Relaxed surfaces of Pd20Te7 (R-3)

Miller indices refer to the conventional cell with roughly a = 11.9 Å, c = 11.3 Å. A slab's termination, or an adsorbate's site, needn't be the most stable one. Unless it was free, the lattice is the bulk crystal's, which may come from another functional.

A (01-12) slab (40 Pd and 14 Te atoms), relaxed in r2SCAN with the first 26 atoms held:
54
Lattice="7.8588 0 0 0 11.9622 0 0 0 23.8449" pbc="T T F"
Pd 6.699 8.71 9.884
Pd 7.597 0.923 10.091
Pd 4.115 7.379 10.118
Te 1.362 7.566 10.308
Pd 2.354 2.821 10.379
Pd 4.712 1.233 10.553
Pd 7.071 5.981 10.65
Pd 4.572 4.65 11.039
Te 7.722 3.411 11.122
Pd 0.949 10.064 11.142
Pd 3.77 10.111 11.065
Te 6.286 10.978 11.413
Pd 1.842 5.362 11.762
Pd 1.894 0.619 12.083
Te 5.309 6.966 12.432
Te 3.873 2.57 12.723
Pd 2.787 7.879 12.703
Pd 7.023 1.332 12.806
Pd 7.825 7.833 12.78
Pd 4.523 0 13.195
Pd 6.883 4.749 13.292
Pd 1.382 3.16 13.466
Te 2.374 10.377 13.537
Pd 7.48 10.565 13.727
Pd 3.998 5.058 13.754
Pd 4.896 9.233 13.961
Te 6.63 0.88 7.445
Pd 2.867 6.562 7.831
Te 5.065 8.342 7.764
Pd 4.084 1.633 7.947
Pd 1.188 1.902 8.028
Pd 0.24 7.305 8.028
Pd 5.728 5.845 8.298
Pd 0.228 10.744 8.416
Te 3.651 4.167 8.464
Pd 2.622 9.255 8.66
Pd 5.188 10.942 8.695
Pd 0.882 4.666 8.799
Pd 6.237 3.161 8.97
Te 2.493 11.876 9.273
Te 1.244 6.067 14.572
Pd 5.358 2.821 14.875
Pd 2.854 1.315 15.045
Pd 6.407 7.001 15.15
Pd 1.114 8.689 15.185
Te 0.085 1.814 15.381
Pd 3.509 7.2 15.429
Pd 5.867 0.136 15.547
Pd 2.548 4.079 15.817
Pd 3.497 10.639 15.817
Pd 7.51 4.348 15.898
Pd 0.869 11.382 16.013
Te 6.53 9.601 16.081
Te 4.965 5.101 16.399

A (01-12) slab (40 Pd and 14 Te atoms), relaxed in r2SCAN with the first 27 atoms held:
54
Lattice="7.8588 0 0 0 11.9622 0 0 0 23.8449" pbc="T T F"
Te 6.63 0.88 6.195
Te 5.065 8.342 6.514
Pd 2.867 6.562 6.581
Pd 4.084 1.633 6.697
Pd 1.188 1.902 6.778
Pd 0.24 7.305 6.778
Pd 5.728 5.845 7.048
Te 3.651 4.167 7.214
Pd 0.228 10.744 7.166
Pd 2.622 9.255 7.41
Pd 5.188 10.942 7.445
Pd 0.882 4.666 7.549
Pd 6.237 3.161 7.72
Te 2.493 11.876 8.023
Pd 6.699 8.71 8.634
Pd 7.597 0.923 8.841
Pd 4.115 7.379 8.868
Pd 2.354 2.821 9.129
Te 1.362 7.566 9.058
Pd 4.712 1.233 9.303
Pd 7.071 5.981 9.4
Pd 4.572 4.65 9.789
Pd 3.77 10.111 9.815
Te 7.722 3.411 9.872
Pd 0.949 10.064 9.892
Te 6.286 10.978 10.163
Pd 1.842 5.362 10.512
Pd 2.001 0.534 10.648
Te 5.298 6.996 11.131
Pd 7.757 7.848 11.432
Te 3.948 2.543 11.461
Pd 2.775 7.968 11.459
Pd 7.093 1.355 11.663
Pd 6.954 4.832 11.963
Pd 4.625 11.891 11.982
Pd 1.431 3.049 12.053
Pd 4.187 5.074 12.444
Te 2.42 10.447 12.411
Pd 7.489 10.519 12.367
Pd 5.067 9.067 12.751
Te 1.278 6.054 13.24
Pd 5.434 2.829 13.598
Pd 2.984 1.325 13.766
Pd 1.101 8.624 13.843
Pd 6.517 6.958 13.966
Pd 3.544 7.125 14.139
Te 0.303 1.852 14.164
Pd 6.098 0.211 14.273
Pd 2.602 4.088 14.413
Pd 7.562 4.342 14.594
Pd 3.803 10.672 14.572
Pd 1.075 11.332 14.621
Te 6.634 9.632 14.835
Te 5.017 5.076 15.142

A (01-12) slab with H added as an adsorbate (1 H, 40 Pd and 14 Te atoms), relaxed in r2SCAN with the first 27 atoms held:
55
Lattice="7.8588 0 0 0 11.9622 0 0 0 23.8449" pbc="T T F"
Te 6.63 0.88 6.195
Te 5.065 8.342 6.514
Pd 2.867 6.562 6.581
Pd 4.084 1.633 6.697
Pd 1.188 1.902 6.778
Pd 0.24 7.305 6.778
Pd 5.728 5.845 7.048
Te 3.651 4.167 7.214
Pd 0.228 10.744 7.166
Pd 2.622 9.255 7.41
Pd 5.188 10.942 7.445
Pd 0.882 4.666 7.549
Pd 6.237 3.161 7.72
Te 2.493 11.876 8.023
Pd 6.699 8.71 8.634
Pd 7.597 0.923 8.841
Pd 4.115 7.379 8.868
Pd 2.354 2.821 9.129
Te 1.362 7.566 9.058
Pd 4.712 1.233 9.303
Pd 7.071 5.981 9.4
Pd 4.572 4.65 9.789
Pd 3.77 10.111 9.815
Te 7.722 3.411 9.872
Pd 0.949 10.064 9.892
Te 6.286 10.978 10.163
Pd 1.842 5.362 10.512
Pd 1.984 0.555 10.632
Te 5.328 7.005 11.114
Pd 7.782 7.86 11.447
Te 3.945 2.57 11.461
Pd 2.803 7.944 11.461
Pd 7.059 1.361 11.646
Pd 6.987 4.847 11.97
Pd 4.601 11.907 11.956
Pd 1.439 3.003 12.094
Te 2.386 10.438 12.309
Pd 7.492 10.565 12.376
Pd 4.208 5.117 12.451
Pd 5.112 9.087 12.732
Te 1.31 6.085 13.253
Pd 5.444 2.864 13.59
Pd 2.992 1.287 13.827
Pd 1.162 8.673 13.866
Pd 6.563 6.986 13.973
Te 0.187 1.842 14.15
Pd 3.584 7.197 14.159
Pd 5.914 0.176 14.336
Pd 2.623 4.108 14.399
Pd 7.589 4.364 14.6
Pd 3.62 10.48 14.571
Pd 0.95 11.367 14.661
H 4.1 0.27 14.786
Te 6.661 9.617 14.842
Te 5.04 5.118 15.13

A (01-12) slab with H added as an adsorbate (1 H, 40 Pd and 14 Te atoms), relaxed in r2SCAN with the first 27 atoms held:
55
Lattice="7.8588 0 0 0 11.9622 0 0 0 23.8449" pbc="T T F"
Te 6.63 0.88 6.195
Te 5.065 8.342 6.514
Pd 2.867 6.562 6.581
Pd 4.084 1.633 6.697
Pd 1.188 1.902 6.778
Pd 0.24 7.305 6.778
Pd 5.728 5.845 7.048
Te 3.651 4.167 7.214
Pd 0.228 10.744 7.166
Pd 2.622 9.255 7.41
Pd 5.188 10.942 7.445
Pd 0.882 4.666 7.549
Pd 6.237 3.161 7.72
Te 2.493 11.876 8.023
Pd 6.699 8.71 8.634
Pd 7.597 0.923 8.841
Pd 4.115 7.379 8.868
Pd 2.354 2.821 9.129
Te 1.362 7.566 9.058
Pd 4.712 1.233 9.303
Pd 7.071 5.981 9.4
Pd 4.572 4.65 9.789
Pd 3.77 10.111 9.815
Te 7.722 3.411 9.872
Pd 0.949 10.064 9.892
Te 6.286 10.978 10.163
Pd 1.842 5.362 10.512
Pd 1.996 0.541 10.657
Te 5.309 6.984 11.117
Pd 2.777 7.925 11.449
Pd 7.748 7.882 11.438
Te 3.948 2.552 11.472
Pd 7.042 1.404 11.646
Pd 6.963 4.842 11.972
Pd 4.614 11.92 11.977
Pd 1.431 3.042 12.058
Te 2.426 10.396 12.336
Pd 4.165 5.1 12.443
Pd 7.527 10.586 12.375
Pd 5.096 9.1 12.685
Te 1.26 6.093 13.241
Pd 5.425 2.887 13.606
Pd 2.955 1.354 13.817
Pd 1.093 8.67 13.849
Pd 6.499 7 13.958
Te 0.247 1.916 14.149
Pd 3.54 7.181 14.127
Pd 6.1 0.252 14.261
Pd 2.573 4.14 14.417
Pd 3.826 10.647 14.537
Pd 7.541 4.402 14.626
Pd 1.075 11.393 14.678
Te 6.6 9.673 14.817
H 2.785 0.014 15.105
Te 4.993 5.128 15.142

A (01-12) slab with CO added as an adsorbate (1 C, 1 O, 40 Pd and 14 Te atoms), relaxed in r2SCAN with the first 27 atoms held:
56
Lattice="7.8588 0 0 0 11.9622 0 0 0 23.8449" pbc="T T F"
Te 6.63 0.88 6.195
Te 5.065 8.342 6.514
Pd 2.867 6.562 6.581
Pd 4.084 1.633 6.697
Pd 1.188 1.902 6.778
Pd 0.24 7.305 6.778
Pd 5.728 5.845 7.048
Te 3.651 4.167 7.214
Pd 0.228 10.744 7.166
Pd 2.622 9.255 7.41
Pd 5.188 10.942 7.445
Pd 0.882 4.666 7.549
Pd 6.237 3.161 7.72
Te 2.493 11.876 8.023
Pd 6.699 8.71 8.634
Pd 7.597 0.923 8.841
Pd 4.115 7.379 8.868
Pd 2.354 2.821 9.129
Te 1.362 7.566 9.058
Pd 4.712 1.233 9.303
Pd 7.071 5.981 9.4
Pd 4.572 4.65 9.789
Pd 3.77 10.111 9.815
Te 7.722 3.411 9.872
Pd 0.949 10.064 9.892
Te 6.286 10.978 10.163
Pd 1.842 5.362 10.512
Pd 1.981 0.559 10.634
Te 5.331 7.028 11.129
Te 3.934 2.591 11.44
Pd 7.791 7.858 11.445
Pd 2.802 7.919 11.459
Pd 7.062 1.339 11.636
Pd 4.579 11.95 11.95
Pd 6.98 4.828 11.96
Pd 1.443 2.97 12.129
Te 2.384 10.418 12.27
Pd 4.212 5.123 12.45
Pd 7.454 10.549 12.394
Pd 5.027 9.133 12.778
Te 1.303 6.088 13.245
Pd 5.424 2.853 13.582
Pd 2.958 1.289 13.924
Pd 6.534 6.98 13.922
Pd 1.178 8.69 13.866
Te 0.095 1.837 14.147
Pd 3.564 7.179 14.177
Pd 5.779 0.117 14.384
Pd 2.619 4.125 14.402
Pd 7.577 4.373 14.584
Pd 3.498 10.493 14.651
Pd 0.838 11.372 14.7
Te 6.662 9.551 14.849
Te 5.037 5.116 15.135
C 3.984 0.414 15.438
O 3.993 0.633 16.595

A (01-12) slab with CO added as an adsorbate (1 C, 1 O, 40 Pd and 14 Te atoms), relaxed in r2SCAN with the first 27 atoms held:
56
Lattice="7.8588 0 0 0 11.9622 0 0 0 23.8449" pbc="T T F"
Te 6.63 0.88 6.195
Te 5.065 8.342 6.514
Pd 2.867 6.562 6.581
Pd 4.084 1.633 6.697
Pd 1.188 1.902 6.778
Pd 0.24 7.305 6.778
Pd 5.728 5.845 7.048
Te 3.651 4.167 7.214
Pd 0.228 10.744 7.166
Pd 2.622 9.255 7.41
Pd 5.188 10.942 7.445
Pd 0.882 4.666 7.549
Pd 6.237 3.161 7.72
Te 2.493 11.876 8.023
Pd 6.699 8.71 8.634
Pd 7.597 0.923 8.841
Pd 4.115 7.379 8.868
Pd 2.354 2.821 9.129
Te 1.362 7.566 9.058
Pd 4.712 1.233 9.303
Pd 7.071 5.981 9.4
Pd 4.572 4.65 9.789
Pd 3.77 10.111 9.815
Te 7.722 3.411 9.872
Pd 0.949 10.064 9.892
Te 6.286 10.978 10.163
Pd 1.842 5.362 10.512
Pd 1.979 0.55 10.651
Te 5.323 6.997 11.123
Pd 2.79 7.897 11.446
Pd 7.771 7.873 11.446
Te 3.943 2.571 11.455
Pd 7.028 1.392 11.633
Pd 6.969 4.835 11.972
Pd 4.578 11.958 11.974
Pd 1.441 3.004 12.08
Te 2.418 10.375 12.257
Pd 4.17 5.115 12.446
Pd 7.53 10.582 12.386
Pd 5.063 9.141 12.696
Te 1.25 6.114 13.256
Pd 5.391 2.877 13.611
Pd 2.917 1.328 13.945
Pd 6.482 7.017 13.934
Pd 1.115 8.71 13.865
Te 0.136 1.945 14.136
Pd 3.528 7.2 14.14
Pd 6.07 0.191 14.249
Pd 2.556 4.146 14.407
Pd 7.513 4.435 14.633
Pd 3.741 10.629 14.568
Te 6.595 9.635 14.83
Pd 1.031 11.42 14.781
Te 4.972 5.144 15.137
C 2.829 0.133 15.663
O 2.968 0.44 16.786

A (0001) slab with H added as an adsorbate (1 H, 60 Pd and 21 Te atoms), relaxed in r2SCAN with the first 41 atoms held:
82
Lattice="11.9622 0 0 5.9811 10.3596 0 0 0 25.2225" pbc="T T F"
Pd 2.453 0.46 6.472
Pd 10.337 1.894 6.472
Pd 5.153 8.005 6.472
Pd 7.559 1.282 6.583
Pd 3.312 3.172 6.583
Pd 7.073 5.905 6.583
Te 12.835 2.48 7.152
Pd 5.981 3.453 7.183
Te 7.693 8.363 7.152
Te 15.359 9.875 7.152
Te 4.937 1.061 7.276
Te 8.575 3.745 7.276
Pd 11.147 4.486 7.276
Te 4.432 5.553 7.276
Pd 14.465 7.411 7.276
Pd 10.274 8.822 7.276
Pd 0 0 7.903
Te 11.962 6.906 7.857
Pd 13.937 4.821 8.361
Pd 9.169 6.239 8.361
Pd 12.781 9.659 8.361
Pd 2.88 0.042 9.136
Pd 10.486 2.474 9.136
Pd 4.577 7.844 9.136
Pd 7.394 2.201 9.292
Pd 4.19 2.856 9.292
Pd 6.359 5.303 9.292
Pd 13.312 2.366 9.751
Pd 7.355 8.008 9.751
Pd 15.22 10.345 9.751
Pd 11.245 5.183 9.964
Pd 13.813 7.146 9.964
Pd 10.829 8.389 9.964
Pd 0 0 10.61
Pd 5.235 0.76 10.756
Pd 8.687 4.153 10.756
Pd 4.022 5.446 10.756
Te 13.535 4.704 11.096
Te 9.268 6.645 11.096
Te 13.083 9.37 11.096
Te 5.981 3.453 11.361
Te 5.001 8.043 11.63
Te 2.538 0.271 11.655
Te 10.314 2.092 11.656
Pd 6.799 6.266 11.927
Pd 7.775 1.496 11.978
Pd 3.535 2.678 12.04
Pd 11.994 6.817 12.108
Pd 12.758 2.187 12.493
Pd 15.746 10.068 12.702
Pd 14.759 6.983 12.836
Pd 10.333 9.071 12.857
Pd 10.683 4.434 12.964
Pd 7.622 3.979 13.339
Pd 4.759 4.921 13.263
Pd 6.529 9.857 13.372
Pd 13.124 9.179 13.578
Pd 5.679 1.16 13.663
Pd 13.987 4.381 13.668
Pd 9.011 6.606 13.66
Pd 2.858 0.932 14.268
Pd 9.599 2.171 14.308
Pd 4.861 7.909 14.511
Pd 11.643 6.905 14.78
Te 6.54 5.837 15.024
Pd 12.463 2.397 15.167
Pd 5.558 3.344 15.357
Te 14.229 7.426 15.436
Pd 15.122 9.981 15.376
Pd 7.464 8.328 15.545
Te 10.001 8.995 15.476
Te 10.747 4.408 15.593
Te 7.307 1.439 15.792
Pd 3.95 5.525 15.822
Te 17.662 10.328 15.813
Te 2.994 3.034 16.007
Pd 8.204 4.02 16.048
Pd 13.185 5.046 16.203
Pd 12.499 9.271 16.228
Pd 4.653 0.981 16.401
Pd 9.388 6.585 16.402
H 8.005 7.447 16.943

A (0001) slab with H added as an adsorbate (1 H, 60 Pd and 21 Te atoms), relaxed in r2SCAN with the first 41 atoms held:
82
Lattice="11.9622 0 0 5.9811 10.3596 0 0 0 25.2225" pbc="T T F"
Pd 2.453 0.46 6.472
Pd 10.337 1.894 6.472
Pd 5.153 8.005 6.472
Pd 7.559 1.282 6.583
Pd 3.312 3.172 6.583
Pd 7.073 5.905 6.583
Te 12.835 2.48 7.152
Pd 5.981 3.453 7.183
Te 7.693 8.363 7.152
Te 15.359 9.875 7.152
Te 4.937 1.061 7.276
Te 8.575 3.745 7.276
Pd 11.147 4.486 7.276
Te 4.432 5.553 7.276
Pd 14.465 7.411 7.276
Pd 10.274 8.822 7.276
Pd 0 0 7.903
Te 11.962 6.906 7.857
Pd 13.937 4.821 8.361
Pd 9.169 6.239 8.361
Pd 12.781 9.659 8.361
Pd 2.88 0.042 9.136
Pd 10.486 2.474 9.136
Pd 4.577 7.844 9.136
Pd 7.394 2.201 9.292
Pd 4.19 2.856 9.292
Pd 6.359 5.303 9.292
Pd 13.312 2.366 9.751
Pd 7.355 8.008 9.751
Pd 15.22 10.345 9.751
Pd 11.245 5.183 9.964
Pd 13.813 7.146 9.964
Pd 10.829 8.389 9.964
Pd 0 0 10.61
Pd 5.235 0.76 10.756
Pd 8.687 4.153 10.756
Pd 4.022 5.446 10.756
Te 13.535 4.704 11.096
Te 9.268 6.645 11.096
Te 13.083 9.37 11.096
Te 5.981 3.453 11.361
Te 2.721 0.242 11.643
Te 10.396 2.214 11.628
Te 4.867 7.904 11.62
Pd 7.95 1.407 11.943
Pd 3.24 2.744 11.951
Pd 6.743 6.115 12.071
Pd 11.992 6.933 12.119
Pd 7.098 8.898 12.743
Pd 12.67 1.696 12.784
Pd 16.119 10.151 12.786
Pd 10.549 4.603 12.911
Pd 14.729 6.854 12.971
Pd 10.666 9.344 13.006
Pd 5.603 1.702 13.445
Pd 7.783 3.828 13.445
Pd 4.608 4.605 13.455
Pd 13.42 4.421 13.581
Pd 9.131 7.025 13.593
Pd 13.432 9.381 13.585
Pd 2.755 0.655 14.383
Pd 10.034 2.158 14.373
Pd 5.035 7.9 14.405
Pd 11.819 6.974 14.828
Te 11.92 0.1 14.943
Te 6.848 5.977 14.955
Te 7.48 1.45 15.41
Pd 12.814 2.485 15.486
Te 3.393 3.26 15.528
Te 11.064 4.481 15.485
Te 14.428 7.508 15.532
Pd 7.593 8.485 15.47
Pd 15.365 10.002 15.509
Te 10.156 8.942 15.604
Pd 6.052 3.618 15.726
Pd 4.313 5.75 15.988
Pd 4.857 1.115 16.119
Pd 13.517 5.12 16.22
Pd 12.687 9.366 16.219
Pd 8.724 3.655 16.329
Pd 9.286 6.349 16.288
H 8.623 5.08 17.28

A (0001) slab with CO added as an adsorbate (1 C, 1 O, 60 Pd and 21 Te atoms), relaxed in r2SCAN with the first 41 atoms held:
83
Lattice="11.9622 0 0 5.9811 10.3596 0 0 0 25.2225" pbc="T T F"
Pd 2.453 0.46 6.472
Pd 10.337 1.894 6.472
Pd 5.153 8.005 6.472
Pd 7.559 1.282 6.583
Pd 3.312 3.172 6.583
Pd 7.073 5.905 6.583
Te 12.835 2.48 7.152
Pd 5.981 3.453 7.183
Te 7.693 8.363 7.152
Te 15.359 9.875 7.152
Te 4.937 1.061 7.276
Te 8.575 3.745 7.276
Pd 11.147 4.486 7.276
Te 4.432 5.553 7.276
Pd 14.465 7.411 7.276
Pd 10.274 8.822 7.276
Pd 0 0 7.903
Te 11.962 6.906 7.857
Pd 13.937 4.821 8.361
Pd 9.169 6.239 8.361
Pd 12.781 9.659 8.361
Pd 2.88 0.042 9.136
Pd 10.486 2.474 9.136
Pd 4.577 7.844 9.136
Pd 7.394 2.201 9.292
Pd 4.19 2.856 9.292
Pd 6.359 5.303 9.292
Pd 13.312 2.366 9.751
Pd 7.355 8.008 9.751
Pd 15.22 10.345 9.751
Pd 11.245 5.183 9.964
Pd 13.813 7.146 9.964
Pd 10.829 8.389 9.964
Pd 0 0 10.61
Pd 5.235 0.76 10.756
Pd 8.687 4.153 10.756
Pd 4.022 5.446 10.756
Te 13.535 4.704 11.096
Te 9.268 6.645 11.096
Te 13.083 9.37 11.096
Te 5.981 3.453 11.361
Te 2.723 0.238 11.649
Te 10.401 2.213 11.626
Te 4.851 7.944 11.62
Pd 7.949 1.415 11.939
Pd 3.242 2.743 11.951
Pd 6.737 6.118 12.021
Pd 12.016 6.933 12.117
Pd 12.67 1.695 12.794
Pd 7.094 8.891 12.756
Pd 16.126 10.204 12.819
Pd 10.564 4.607 12.858
Pd 14.752 6.853 13
Pd 10.652 9.32 13.017
Pd 5.61 1.702 13.45
Pd 7.797 3.826 13.473
Pd 4.638 4.598 13.451
Pd 13.46 4.407 13.588
Pd 9.109 6.971 13.625
Pd 13.439 9.386 13.581
Pd 2.702 0.571 14.393
Pd 10.041 2.233 14.425
Pd 4.987 8.014 14.444
Te 6.714 6.014 14.781
Pd 11.805 7.047 14.82
Te 11.921 0.125 15.002
Te 7.482 1.551 15.428
Te 11.143 4.515 15.399
Pd 12.865 2.494 15.498
Te 14.397 7.59 15.549
Pd 7.576 8.413 15.504
Pd 15.333 10.094 15.533
Te 3.396 3.328 15.571
Te 10.133 8.992 15.637
Pd 6.057 3.685 15.788
Pd 4.275 5.811 15.945
Pd 4.813 1.182 16.098
Pd 13.516 5.184 16.224
Pd 12.656 9.466 16.204
Pd 8.734 3.813 16.366
Pd 9.417 6.437 16.391
C 8.404 5.27 17.714
O 7.925 5.426 18.756

A (0001) slab with CO added as an adsorbate (1 C, 1 O, 60 Pd and 21 Te atoms), relaxed in r2SCAN with the first 41 atoms held:
83
Lattice="11.9622 0 0 5.9811 10.3596 0 0 0 25.2225" pbc="T T F"
Pd 2.453 0.46 6.472
Pd 10.337 1.894 6.472
Pd 5.153 8.005 6.472
Pd 7.559 1.282 6.583
Pd 3.312 3.172 6.583
Pd 7.073 5.905 6.583
Te 12.835 2.48 7.152
Pd 5.981 3.453 7.183
Te 7.693 8.363 7.152
Te 15.359 9.875 7.152
Te 4.937 1.061 7.276
Te 8.575 3.745 7.276
Pd 11.147 4.486 7.276
Te 4.432 5.553 7.276
Pd 14.465 7.411 7.276
Pd 10.274 8.822 7.276
Pd 0 0 7.903
Te 11.962 6.906 7.857
Pd 13.937 4.821 8.361
Pd 9.169 6.239 8.361
Pd 12.781 9.659 8.361
Pd 2.88 0.042 9.136
Pd 10.486 2.474 9.136
Pd 4.577 7.844 9.136
Pd 7.394 2.201 9.292
Pd 4.19 2.856 9.292
Pd 6.359 5.303 9.292
Pd 13.312 2.366 9.751
Pd 7.355 8.008 9.751
Pd 15.22 10.345 9.751
Pd 11.245 5.183 9.964
Pd 13.813 7.146 9.964
Pd 10.829 8.389 9.964
Pd 0 0 10.61
Pd 5.235 0.76 10.756
Pd 8.687 4.153 10.756
Pd 4.022 5.446 10.756
Te 13.535 4.704 11.096
Te 9.268 6.645 11.096
Te 13.083 9.37 11.096
Te 5.981 3.453 11.361
Te 2.63 0.374 11.647
Te 10.392 2.149 11.608
Te 4.969 7.866 11.631
Pd 7.97 1.322 11.913
Pd 3.397 2.902 12.059
Pd 11.783 6.997 12.151
Pd 7.337 8.57 12.455
Pd 12.724 1.944 12.695
Pd 14.587 7.236 12.779
Pd 16.218 10.143 12.838
Pd 10.447 4.509 12.902
Pd 6.2 5.898 12.991
Pd 10.336 9.283 13.114
Pd 7.774 3.667 13.3
Pd 5.614 1.625 13.433
Pd 13.058 4.854 13.54
Pd 8.95 6.679 13.611
Pd 13.117 9.512 13.618
Pd 3.732 4.985 13.92
Pd 2.879 1.037 14.326
Pd 10.012 2.23 14.42
Pd 4.95 7.919 14.481
Pd 11.713 7.192 14.865
Te 11.825 0.275 15.079
Pd 7.616 8.747 15.133
Pd 5.792 3.839 15.233
Pd 12.735 2.721 15.325
Te 7.457 1.66 15.417
Te 14.353 7.657 15.408
Pd 15.249 10.108 15.436
Te 10.948 4.694 15.536
Te 6.783 6.228 15.64
Te 10.114 9.223 15.76
Te 3.251 3.3 15.886
Pd 8.461 4.112 15.921
Pd 4.931 1.324 16.187
Pd 13.466 5.314 16.193
Pd 9.317 6.756 16.292
Pd 12.66 9.509 16.293
Pd 4.253 5.928 16.574
C 4.263 6.276 18.46
O 4.248 6.482 19.581

A (0001) slab (60 Pd and 21 Te atoms), relaxed in r2SCAN with the first 41 atoms held:
81
Lattice="11.9622 0 0 5.9811 10.3596 0 0 0 25.2225" pbc="T T F"
Pd 2.453 0.46 6.472
Pd 10.337 1.894 6.472
Pd 5.153 8.005 6.472
Pd 7.559 1.282 6.583
Pd 3.312 3.172 6.583
Pd 7.073 5.905 6.583
Te 12.835 2.48 7.152
Pd 5.981 3.453 7.183
Te 7.693 8.363 7.152
Te 15.359 9.875 7.152
Te 4.937 1.061 7.276
Te 8.575 3.745 7.276
Pd 11.147 4.486 7.276
Te 4.432 5.553 7.276
Pd 14.465 7.411 7.276
Pd 10.274 8.822 7.276
Pd 0 0 7.903
Te 11.962 6.906 7.857
Pd 13.937 4.821 8.361
Pd 9.169 6.239 8.361
Pd 12.781 9.659 8.361
Pd 2.88 0.042 9.136
Pd 10.486 2.474 9.136
Pd 4.577 7.844 9.136
Pd 7.394 2.201 9.292
Pd 4.19 2.856 9.292
Pd 6.359 5.303 9.292
Pd 13.312 2.366 9.751
Pd 7.355 8.008 9.751
Pd 15.22 10.345 9.751
Pd 11.245 5.183 9.964
Pd 13.813 7.146 9.964
Pd 10.829 8.389 9.964
Pd 0 0 10.61
Pd 5.235 0.76 10.756
Pd 8.687 4.153 10.756
Pd 4.022 5.446 10.756
Te 13.535 4.704 11.096
Te 9.268 6.645 11.096
Te 13.083 9.37 11.096
Te 5.981 3.453 11.361
Te 2.694 0.262 11.626
Te 10.388 2.201 11.625
Te 4.861 7.893 11.626
Pd 7.937 1.459 11.972
Pd 3.277 2.755 11.971
Pd 6.732 6.149 11.969
Pd 11.963 6.903 12.111
Pd 12.68 1.727 12.753
Pd 7.112 8.878 12.758
Pd 16.087 10.116 12.752
Pd 10.613 4.54 12.972
Pd 14.685 6.916 12.971
Pd 10.593 9.257 12.965
Pd 5.595 1.6 13.426
Pd 7.776 4.046 13.426
Pd 4.579 4.717 13.423
Pd 13.44 4.429 13.586
Pd 9.084 6.865 13.586
Pd 13.369 9.418 13.585
Pd 2.782 0.65 14.359
Pd 10 2.078 14.361
Pd 5.162 7.607 14.36
Pd 11.964 6.9 14.819
Te 5.982 10.357 14.862
Te 7.528 1.346 15.436
Pd 12.782 2.415 15.446
Te 3.389 3.158 15.44
Te 7.024 5.839 15.447
Pd 7.667 8.436 15.448
Pd 15.441 9.85 15.443
Pd 5.981 3.449 15.524
Te 11.092 4.421 15.571
Te 14.543 7.386 15.57
Te 10.25 8.893 15.564
Pd 4.883 0.997 16.128
Pd 8.652 3.723 16.132
Pd 4.404 5.621 16.135
Pd 9.51 6.438 16.248
Pd 12.787 9.259 16.247
Pd 13.589 5.007 16.252
